Relaxed structures: P42/mnm Ti2N(210) on C2/c SrAl4O7(100)

3 cells of Ti2N(210) on 2 of SrAl4O7(100), with [001] along [010]; the film is strained by +0.3% and −0.7% in the plane and +0.2% along its normal. The learned potential PET-MAD placed the film on the substrate, for up to three pairs of terminations. DFT then relaxed up to 6 Å on each side of the interface, with the rest of the substrate held and the rest of the film rigid, and the same atoms of each slab alone.

The interface (48 Al, 36 N, 84 O, 12 Sr and 72 Ti atoms), relaxed in r2SCAN+rVV10:
252
Lattice="0 9.0115 0 -11.0682 0 0 0 0 44.8" pbc="T T F"
O -7.71 8.813 6.85
O -2.176 8.813 6.85
Sr -6.688 6.594 7.14
Sr -1.154 6.594 7.14
O -5.913 2.238 7.818
O -0.379 2.238 7.818
O -7.791 4.504 7.811
O -2.256 4.504 7.811
Al -6.672 0.752 7.949
Al -1.138 0.752 7.949
O -10.703 4.993 7.972
O -5.169 4.993 7.972
Al -9.022 8.602 8.107
Al -3.488 8.602 8.107
Al -6.336 3.768 8.429
Al -0.802 3.768 8.429
O -8.717 6.946 8.456
O -3.183 6.946 8.456
Al -9.126 5.258 8.594
Al -3.592 5.258 8.594
O -10.842 8.619 8.565
O -5.308 8.619 8.565
O -8.117 0.815 9.024
O -2.583 0.815 9.024
O -6.484 3.908 10.265
O -0.95 3.908 10.265
O -9.25 4.798 10.306
O -3.716 4.798 10.306
Al -10.859 8.197 10.451
Al -5.325 8.197 10.451
Al -8.087 0.793 10.754
Al -2.553 0.793 10.754
O -5.849 6.613 10.924
O -0.315 6.613 10.924
Al -10.842 4.976 11.118
Al -5.308 4.976 11.118
O -6.499 0.251 11.201
O -0.965 0.251 11.201
Al -8.025 3.896 11.201
Al -2.491 3.896 11.201
O -9.325 8.633 11.171
O -3.791 8.633 11.171
O -8.52 2.282 11.468
O -2.985 2.282 11.468
Sr -10.52 1.714 12.691
Sr -4.986 1.714 12.691
O -10.52 4.277 12.691
O -4.986 4.277 12.691
O -7.753 4.734 12.691
O -2.219 4.734 12.691
Sr -7.753 7.298 12.691
Sr -2.219 7.298 12.691
O -8.968 0.35 14.177
O -3.434 0.35 14.177
Al -7.395 3.968 14.211
Al -1.861 3.968 14.211
Al -10.162 5.043 14.211
Al -4.628 5.043 14.211
O -6.201 8.661 14.177
O -0.667 8.661 14.177
O -6.853 2.335 14.256
O -1.319 2.335 14.256
O -9.62 6.676 14.256
O -4.086 6.676 14.256
Al -7.394 0.784 14.795
Al -1.86 0.784 14.795
Al -10.161 8.228 14.795
Al -4.627 8.228 14.795
O -8.985 4.002 15.069
O -3.451 4.002 15.069
O -6.218 5.009 15.069
O -0.684 5.009 15.069
O -7.487 0.504 16.562
O -1.953 0.504 16.562
O -10.254 8.508 16.562
O -4.72 8.508 16.562
Al -9.078 3.722 16.836
Al -3.543 3.722 16.836
Al -6.31 5.29 16.836
Al -0.776 5.29 16.836
Al -9.076 0.538 17.42
Al -3.542 0.538 17.42
O -9.619 2.171 17.375
O -4.085 2.171 17.375
O -6.852 6.841 17.375
O -1.318 6.841 17.375
Al -6.309 8.474 17.42
Al -0.775 8.474 17.42
O -7.504 4.156 17.454
O -1.97 4.156 17.454
O -10.271 4.856 17.454
O -4.737 4.856 17.454
O -5.952 0.229 18.941
O -0.418 0.229 18.941
Sr -5.952 2.792 18.941
Sr -0.418 2.792 18.941
Sr -8.719 6.22 18.941
Sr -3.185 6.22 18.941
O -8.719 8.783 18.941
O -3.185 8.783 18.941
O -9.854 4.224 20.215
O -1.594 4.839 20.244
O -4.34 4.267 20.283
O -7.149 4.866 20.335
O -2.335 2.216 20.388
Al -8.381 0.554 20.492
Al -2.877 0.596 20.454
O -7.841 2.184 20.471
Al -5.634 8.544 20.524
Al -0.044 8.523 20.469
O -10.542 6.883 20.682
O -5.064 6.908 20.797
Al -0.048 5.246 20.879
Al -8.354 3.756 20.984
Al -2.801 3.772 20.951
Al -5.604 5.244 21.005
O -1.612 8.671 21.272
O -9.938 0.495 21.44
O -4.485 0.643 21.375
O -7.198 8.6 21.444
O -0.035 4.687 22.54
O -2.847 3.932 22.729
O -8.506 4.033 22.745
O -5.626 4.6 22.664
O -2.064 6.473 22.894
Al -1.724 8.155 22.962
Al -4.469 0.852 23.218
Al -7.229 8.255 23.248
Al -10.098 0.662 23.26
O -7.242 6.512 23.527
Sr -9.743 6.658 23.458
Sr -4.37 6.837 23.519
Al -4.348 3.815 23.637
Al -1.533 4.956 23.605
O -3.088 8.947 23.563
Al -10.065 3.766 23.66
O -0.219 8.483 23.743
Al -7.127 4.689 23.843
O -10.602 2.157 23.936
O -5.769 8.891 23.894
O -8.642 8.993 23.918
O -4.669 2.245 24.221
O -4.44 4.896 25.004
O -9.565 4.694 25.087
Ti -0.48 1.868 25.916
Ti -0.469 4.927 26.047
Ti -0.403 7.869 26.031
Ti -5.638 0.266 26.054
Ti -5.737 3.414 26.11
N -1.759 0.404 26.248
N -1.808 3.34 26.237
Ti -5.752 6.297 26.227
N -1.824 6.424 26.215
Ti -8.817 0.206 26.369
Ti -8.707 3.512 26.481
Ti -9.064 6.278 26.596
Ti -3.167 4.893 26.678
Ti -3.145 7.897 26.738
Ti -3.134 1.846 26.756
N -5.181 1.827 27.27
N -5.19 7.85 27.387
N -5.178 4.831 27.465
Ti -7.119 1.825 28.096
Ti -7.149 7.856 28.131
Ti -7.121 4.867 28.221
Ti -1.302 0.356 28.304
Ti -1.315 3.352 28.297
Ti -1.306 6.372 28.313
N -8.531 0.348 28.431
N -8.501 3.333 28.492
N -8.531 6.368 28.544
Ti -4.695 0.349 28.707
Ti -9.897 1.846 28.713
Ti -4.665 3.318 28.702
Ti -4.661 6.374 28.73
Ti -9.898 7.874 28.821
Ti -9.877 4.833 28.855
N -0.758 1.853 29.597
N -0.769 4.858 29.601
N -0.774 7.865 29.614
Ti -2.743 1.851 30.3
Ti -2.737 4.851 30.309
Ti -2.745 7.866 30.311
Ti -7.939 0.351 30.458
Ti -7.937 3.347 30.481
Ti -7.943 6.356 30.501
N -4.121 0.353 30.703
N -4.114 3.352 30.703
N -4.107 6.357 30.714
Ti -0.282 0.359 30.911
Ti -0.286 3.344 30.907
Ti -0.296 6.358 30.922
Ti -5.473 1.854 31.16
Ti -5.473 4.858 31.16
Ti -5.473 7.862 31.16
N -7.446 1.851 31.812
N -7.446 4.855 31.812
N -7.446 7.858 31.812
Ti -9.421 1.845 32.465
Ti -9.421 4.849 32.465
Ti -9.421 7.853 32.465
Ti -3.467 0.348 32.674
Ti -3.467 3.352 32.674
Ti -3.467 6.355 32.674
N -10.768 0.347 32.917
N -10.768 3.351 32.917
N -10.768 6.355 32.917
Ti -6.934 0.347 33.141
Ti -6.934 3.351 33.141
Ti -6.934 6.355 33.141
Ti -1.061 1.849 33.294
Ti -1.061 4.853 33.294
Ti -1.061 7.857 33.294
N -3.022 1.849 33.978
N -3.022 4.853 33.978
N -3.022 7.857 33.978
Ti -4.973 1.849 34.768
Ti -4.973 4.853 34.768
Ti -4.973 7.857 34.768
Ti -10.24 0.345 34.91
Ti -10.24 3.349 34.91
Ti -10.24 6.353 34.91
N -6.367 0.347 35.164
N -6.367 3.351 35.164
N -6.367 6.355 35.164
Ti -2.489 0.346 35.281
Ti -2.489 3.35 35.281
Ti -2.489 6.354 35.281
Ti -7.804 1.846 35.401
Ti -7.804 4.85 35.401
Ti -7.804 7.854 35.401
N -9.726 1.848 36.267
N -9.726 4.851 36.267
N -9.726 7.855 36.267
Ti -0.669 1.846 36.909
Ti -0.669 4.85 36.909
Ti -0.669 7.854 36.909
Ti -6.145 0.343 37.26
Ti -6.145 3.347 37.26
Ti -6.145 6.351 37.26
N -2.059 0.345 37.389
N -2.059 3.349 37.389
N -2.059 6.353 37.389
Ti -9.177 0.345 37.454
Ti -3.384 1.848 37.487
Ti -9.177 3.349 37.454
Ti -3.384 4.851 37.487
Ti -9.177 6.353 37.454
Ti -3.384 7.855 37.487
N -5.233 1.845 37.98
N -5.233 4.848 37.98
N -5.233 7.852 37.98

The strained slab of P42/mnm Ti2N(210) alone (36 N and 72 Ti atoms), relaxed in r2SCAN+rVV10:
108
Lattice="0 9.0115 0 -11.0682 0 0 0 0 25.6" pbc="T T F"
Ti -0.401 1.868 6.839
Ti -0.401 4.872 6.84
Ti -0.401 7.876 6.839
Ti -5.734 0.367 6.911
N -1.761 0.367 6.92
Ti -5.734 3.371 6.911
N -1.761 3.37 6.92
Ti -5.734 6.375 6.911
N -1.76 6.374 6.92
Ti -8.92 0.366 7.247
Ti -8.92 3.37 7.247
Ti -8.919 6.374 7.247
Ti -3.158 1.869 7.354
Ti -3.158 4.872 7.354
Ti -3.158 7.876 7.354
N -5.174 1.869 8.089
N -5.174 4.873 8.089
N -5.174 7.877 8.089
Ti -7.149 1.869 8.885
Ti -7.149 4.872 8.885
Ti -7.149 7.876 8.886
Ti -1.369 0.366 9.03
Ti -1.369 3.37 9.03
Ti -1.369 6.374 9.03
N -8.56 0.366 9.23
N -8.56 3.37 9.23
N -8.56 6.374 9.23
Ti -4.685 0.367 9.432
Ti -4.685 3.371 9.432
Ti -4.685 6.375 9.432
Ti -9.944 1.868 9.544
Ti -9.944 4.872 9.544
Ti -9.944 7.876 9.544
N -0.823 1.868 10.345
N -0.823 4.872 10.345
N -0.823 7.875 10.345
Ti -2.778 1.869 11.054
Ti -2.778 4.872 11.054
Ti -2.778 7.876 11.054
Ti -7.984 0.366 11.215
Ti -7.984 3.37 11.215
Ti -7.984 6.374 11.215
N -4.156 0.368 11.439
N -4.156 3.372 11.439
N -4.156 6.376 11.439
Ti -0.329 0.365 11.648
Ti -0.329 3.369 11.648
Ti -0.329 6.373 11.648
Ti -5.509 1.872 11.89
Ti -5.509 4.876 11.89
Ti -5.509 7.879 11.89
N -7.482 1.869 12.543
N -7.482 4.872 12.543
N -7.482 7.876 12.543
Ti -9.457 1.863 13.195
Ti -9.457 4.867 13.195
Ti -9.457 7.87 13.195
Ti -3.503 0.366 13.404
Ti -3.503 3.369 13.404
Ti -3.503 6.373 13.404
N -10.805 0.365 13.648
N -10.805 3.369 13.648
N -10.805 6.373 13.648
Ti -6.97 0.365 13.871
Ti -6.97 3.369 13.871
Ti -6.97 6.372 13.871
Ti -1.097 1.867 14.025
Ti -1.097 4.871 14.025
Ti -1.097 7.874 14.025
N -3.059 1.867 14.708
N -3.059 4.871 14.708
N -3.059 7.875 14.708
Ti -5.01 1.867 15.498
Ti -5.01 4.871 15.498
Ti -5.01 7.875 15.498
Ti -10.276 0.363 15.641
Ti -10.276 3.367 15.641
Ti -10.276 6.371 15.641
N -6.403 0.365 15.895
N -6.403 3.369 15.895
N -6.403 6.372 15.895
Ti -2.525 0.364 16.012
Ti -2.525 3.368 16.012
Ti -2.525 6.372 16.012
Ti -7.841 1.864 16.131
Ti -7.841 4.867 16.131
Ti -7.841 7.871 16.131
N -9.762 1.865 16.997
N -9.762 4.869 16.997
N -9.762 7.873 16.997
Ti -0.705 1.864 17.639
Ti -0.705 4.868 17.639
Ti -0.705 7.872 17.639
Ti -6.181 0.361 17.99
Ti -6.181 3.365 17.99
Ti -6.181 6.369 17.99
N -2.096 0.363 18.12
N -2.096 3.367 18.12
N -2.096 6.37 18.12
Ti -9.213 0.363 18.184
Ti -3.42 1.865 18.217
Ti -9.213 3.366 18.184
Ti -3.42 4.869 18.217
Ti -9.213 6.37 18.184
Ti -3.42 7.873 18.217
N -5.269 1.862 18.71
N -5.269 4.866 18.71
N -5.269 7.87 18.71

The interface (48 Al, 36 N, 84 O, 12 Sr and 72 Ti atoms), relaxed in r2SCAN+rVV10:
252
Lattice="0 9.0115 0 -11.0682 0 0 0 0 44.8" pbc="T T F"
O -7.71 8.813 7.043
O -2.176 8.813 7.043
Sr -6.688 6.594 7.332
Sr -1.154 6.594 7.332
O -5.913 2.238 8.01
O -0.379 2.238 8.01
O -7.791 4.504 8.003
O -2.256 4.504 8.003
Al -6.672 0.752 8.142
Al -1.138 0.752 8.142
O -10.703 4.993 8.164
O -5.169 4.993 8.164
Al -9.022 8.602 8.3
Al -3.488 8.602 8.3
Al -6.336 3.768 8.621
Al -0.802 3.768 8.621
O -8.717 6.946 8.648
O -3.183 6.946 8.648
Al -9.126 5.258 8.786
Al -3.592 5.258 8.786
O -10.842 8.619 8.758
O -5.308 8.619 8.758
O -8.117 0.815 9.216
O -2.583 0.815 9.216
O -6.484 3.908 10.457
O -0.95 3.908 10.457
O -9.25 4.798 10.498
O -3.716 4.798 10.498
Al -10.859 8.197 10.644
Al -5.325 8.197 10.644
Al -8.087 0.793 10.946
Al -2.553 0.793 10.946
O -5.849 6.613 11.116
O -0.315 6.613 11.116
Al -10.842 4.976 11.31
Al -5.308 4.976 11.31
O -6.499 0.251 11.393
O -0.965 0.251 11.393
Al -8.025 3.896 11.394
Al -2.491 3.896 11.394
O -9.325 8.633 11.363
O -3.791 8.633 11.363
O -8.52 2.282 11.66
O -2.985 2.282 11.66
Sr -10.52 1.714 12.883
Sr -4.986 1.714 12.883
O -10.52 4.277 12.883
O -4.986 4.277 12.883
O -7.753 4.734 12.883
O -2.219 4.734 12.883
Sr -7.753 7.298 12.883
Sr -2.219 7.298 12.883
O -8.968 0.35 14.37
O -3.434 0.35 14.37
O -6.853 2.335 14.448
O -1.319 2.335 14.448
Al -7.395 3.968 14.404
Al -1.861 3.968 14.404
Al -10.162 5.043 14.404
Al -4.628 5.043 14.404
O -9.62 6.676 14.448
O -4.086 6.676 14.448
O -6.201 8.661 14.37
O -0.667 8.661 14.37
Al -7.394 0.784 14.988
Al -1.86 0.784 14.988
Al -10.161 8.228 14.988
Al -4.627 8.228 14.988
O -8.985 4.002 15.261
O -3.451 4.002 15.261
O -6.218 5.009 15.261
O -0.684 5.009 15.261
O -7.487 0.504 16.755
O -1.953 0.504 16.755
O -10.254 8.508 16.755
O -4.72 8.508 16.755
Al -9.078 3.722 17.028
Al -3.543 3.722 17.028
Al -6.31 5.29 17.028
Al -0.776 5.29 17.028
Al -9.076 0.538 17.612
Al -3.542 0.538 17.612
O -9.619 2.171 17.568
O -4.085 2.171 17.568
O -7.504 4.156 17.646
O -1.97 4.156 17.646
O -10.271 4.856 17.646
O -4.737 4.856 17.646
O -6.852 6.841 17.568
O -1.318 6.841 17.568
Al -6.309 8.474 17.612
Al -0.775 8.474 17.612
O -5.952 0.229 19.133
O -0.418 0.229 19.133
Sr -5.952 2.792 19.133
Sr -0.418 2.792 19.133
Sr -8.719 6.22 19.133
Sr -3.185 6.22 19.133
O -8.719 8.783 19.133
O -3.185 8.783 19.133
O -7.954 2.216 20.328
O -7.084 4.868 20.441
O -2.362 2.223 20.494
O -9.88 4.301 20.513
O -4.34 4.316 20.509
O -1.571 4.866 20.482
Al -8.474 0.62 20.616
Al -2.936 0.621 20.626
Al -0.156 8.549 20.74
Al -5.668 8.591 20.75
Al -8.304 3.745 21.004
O -5.059 6.966 21.027
Al -2.792 3.775 21.102
O -10.649 6.925 21.068
Al -5.609 5.308 21.241
Al -0.08 5.257 21.259
O -1.786 8.646 21.527
O -10.017 0.621 21.589
O -4.456 0.658 21.64
O -7.269 8.756 21.551
O -8.2 3.701 22.727
O -2.77 3.868 22.847
O -5.574 4.618 22.918
O -0.091 4.583 22.954
O -7.179 6.522 23.154
Al -7.378 8.226 23.274
Al -1.916 8.23 23.264
Al -10.095 0.668 23.426
O -1.994 6.51 23.434
Al -4.559 0.872 23.492
Al -9.744 3.72 23.642
Al -4.273 3.841 23.772
Al -7.281 4.901 23.816
O -0.453 8.853 23.842
O -5.937 8.961 23.88
Sr -4.776 6.856 23.966
Al -1.77 4.841 24.057
Sr -10.446 6.727 24.063
O -8.869 8.6 24.054
O -3.254 8.891 24.191
O -9.872 2.142 24.269
O -4.401 2.3 24.447
O -8.98 4.969 24.572
O -3.527 4.893 24.99
N -6.608 4.758 25.565
N -7.054 1.752 26.098
N -6.954 7.682 26.125
Ti -8.943 1.85 26.265
Ti -3.014 0.276 26.388
Ti -3.089 3.357 26.471
Ti -8.72 4.86 26.507
Ti -2.969 6.181 26.544
Ti -8.805 7.907 26.497
N -10.223 0.348 26.63
N -10.115 6.377 26.63
Ti -6.091 0.256 26.732
N -10.156 3.395 26.675
Ti -6.242 3.308 26.812
Ti -6.175 6.147 26.864
Ti -0.448 4.832 27.002
Ti -0.497 1.847 27.054
Ti -0.465 7.84 27.129
N -2.504 1.776 27.661
N -2.482 7.811 27.679
N -2.447 4.773 27.772
Ti -4.416 1.783 28.539
Ti -4.398 7.78 28.528
Ti -4.411 4.769 28.623
Ti -9.726 0.308 28.701
Ti -9.7 3.298 28.703
Ti -9.724 6.334 28.715
N -5.819 0.272 28.803
N -5.832 3.268 28.875
N -5.815 6.295 28.892
Ti -2.009 0.297 29.058
Ti -1.987 3.276 29.057
Ti -1.975 6.312 29.084
Ti -7.197 4.786 29.247
Ti -7.202 7.803 29.249
Ti -7.204 1.764 29.251
N -9.162 1.797 30.003
N -9.17 4.804 30.002
N -9.17 7.809 30.014
Ti -0.07 1.792 30.684
Ti -0.066 4.796 30.691
Ti -0.075 7.81 30.687
Ti -5.238 0.285 30.843
Ti -5.256 3.285 30.873
Ti -5.247 6.297 30.874
N -1.444 0.297 31.069
N -1.439 3.296 31.074
N -1.437 6.3 31.083
Ti -8.735 0.289 31.325
Ti -8.735 3.292 31.325
Ti -8.735 6.296 31.325
Ti -2.779 1.797 31.534
Ti -2.779 4.801 31.534
Ti -2.779 7.805 31.534
N -4.752 1.794 32.187
N -4.752 4.797 32.187
N -4.752 7.801 32.187
Ti -6.727 1.788 32.839
Ti -6.727 4.792 32.839
Ti -6.727 7.795 32.839
Ti -0.772 0.291 33.048
Ti -0.772 3.295 33.048
Ti -0.772 6.298 33.048
N -8.065 0.287 33.286
N -8.065 3.291 33.286
N -8.065 6.295 33.286
Ti -4.242 0.29 33.503
Ti -4.242 3.294 33.503
Ti -4.242 6.297 33.503
Ti -9.431 1.789 33.669
Ti -9.431 4.793 33.669
Ti -9.431 7.797 33.669
N -0.328 1.791 34.35
N -0.328 4.795 34.35
N -0.328 7.799 34.35
Ti -2.273 1.789 35.195
Ti -2.273 4.793 35.195
Ti -2.273 7.797 35.195
Ti -7.558 0.286 35.302
Ti -7.558 3.29 35.302
Ti -7.558 6.294 35.302
N -3.672 0.288 35.489
N -3.672 3.292 35.489
N -3.672 6.296 35.489
Ti -10.844 0.287 35.645
Ti -10.844 3.291 35.645
Ti -10.844 6.295 35.645
Ti -5.09 1.788 35.793
Ti -5.09 4.791 35.793
Ti -5.09 7.795 35.793
N -7.029 1.788 36.657
N -7.029 4.792 36.657
N -7.029 7.796 36.657
Ti -9.076 1.786 37.297
Ti -9.076 4.79 37.297
Ti -9.076 7.794 37.297
Ti -3.43 0.285 37.533
Ti -3.43 3.288 37.533
Ti -3.43 6.292 37.533
N -10.496 0.285 37.759
Ti -6.446 0.286 37.835
Ti -0.784 1.787 37.813
N -10.496 3.288 37.759
Ti -6.446 3.289 37.835
Ti -0.784 4.791 37.813
N -10.496 6.292 37.759
Ti -6.446 6.293 37.835
Ti -0.784 7.795 37.813

The strained slab of P42/mnm Ti2N(210) alone (36 N and 72 Ti atoms), relaxed in r2SCAN+rVV10:
108
Lattice="0 9.0115 0 -11.0682 0 0 0 0 25.6" pbc="T T F"
N -6.947 1.85 7.007
N -6.943 4.853 7.018
N -6.946 7.857 7.008
Ti -8.811 1.85 7.379
Ti -8.81 4.853 7.382
Ti -8.811 7.856 7.379
N -10.139 0.348 7.479
Ti -3.013 0.348 7.502
N -10.139 3.351 7.48
Ti -3.013 3.353 7.501
N -10.139 6.355 7.48
Ti -3.013 6.355 7.501
Ti -6.035 0.348 7.692
Ti -6.03 3.349 7.693
Ti -6.03 6.357 7.693
Ti -0.46 4.854 7.949
Ti -0.46 1.849 7.953
Ti -0.46 7.858 7.953
N -2.442 1.85 8.684
N -2.441 4.854 8.684
N -2.442 7.858 8.684
Ti -4.377 1.849 9.526
Ti -4.376 4.854 9.525
Ti -4.377 7.858 9.526
Ti -9.727 0.347 9.618
Ti -9.729 3.352 9.619
Ti -9.729 6.354 9.619
N -5.813 0.347 9.755
N -5.812 3.353 9.756
N -5.812 6.354 9.756
Ti -1.939 0.349 10.022
Ti -1.938 3.353 10.021
Ti -1.938 6.356 10.021
Ti -7.203 4.853 10.146
Ti -7.203 7.858 10.15
Ti -7.203 1.849 10.15
N -9.164 1.849 10.921
N -9.164 4.852 10.922
N -9.164 7.855 10.921
Ti -0.046 1.85 11.633
Ti -0.047 4.854 11.634
Ti -0.046 7.858 11.633
Ti -5.255 0.348 11.785
Ti -5.257 3.352 11.786
Ti -5.256 6.356 11.786
N -1.422 0.349 12.019
N -1.422 3.353 12.02
N -1.422 6.357 12.02
Ti -8.721 0.346 12.253
Ti -8.721 3.349 12.253
Ti -8.721 6.353 12.253
Ti -2.766 1.854 12.462
Ti -2.766 4.858 12.462
Ti -2.766 7.861 12.462
N -4.739 1.85 13.115
N -4.739 4.854 13.115
N -4.739 7.858 13.115
Ti -6.714 1.845 13.767
Ti -6.714 4.848 13.767
Ti -6.714 7.852 13.767
Ti -0.759 0.347 13.976
Ti -0.759 3.351 13.976
Ti -0.759 6.355 13.976
N -8.052 0.344 14.214
N -8.052 3.348 14.214
N -8.052 6.352 14.214
Ti -4.228 0.347 14.431
Ti -4.228 3.351 14.431
Ti -4.228 6.354 14.431
Ti -9.417 1.846 14.597
Ti -9.417 4.85 14.597
Ti -9.417 7.854 14.597
N -0.315 1.848 15.278
N -0.315 4.852 15.278
N -0.315 7.856 15.278
Ti -2.26 1.846 16.123
Ti -2.26 4.85 16.123
Ti -2.26 7.854 16.123
Ti -7.544 0.343 16.23
Ti -7.544 3.347 16.23
Ti -7.544 6.351 16.23
N -3.659 0.345 16.417
N -3.659 3.349 16.417
N -3.659 6.353 16.417
Ti -10.831 0.344 16.573
Ti -10.831 3.348 16.573
Ti -10.831 6.352 16.573
Ti -5.077 1.845 16.721
Ti -5.077 4.848 16.721
Ti -5.077 7.852 16.721
N -7.016 1.845 17.585
N -7.016 4.849 17.585
N -7.016 7.853 17.585
Ti -9.062 1.843 18.225
Ti -9.062 4.847 18.225
Ti -9.062 7.851 18.225
Ti -3.417 0.341 18.461
Ti -3.417 3.345 18.461
Ti -3.417 6.349 18.461
N -10.483 0.342 18.687
Ti -0.771 1.844 18.741
N -10.483 3.345 18.687
Ti -0.771 4.848 18.741
N -10.483 6.349 18.687
Ti -0.771 7.851 18.741
Ti -6.432 0.343 18.763
Ti -6.432 3.346 18.763
Ti -6.432 6.35 18.763
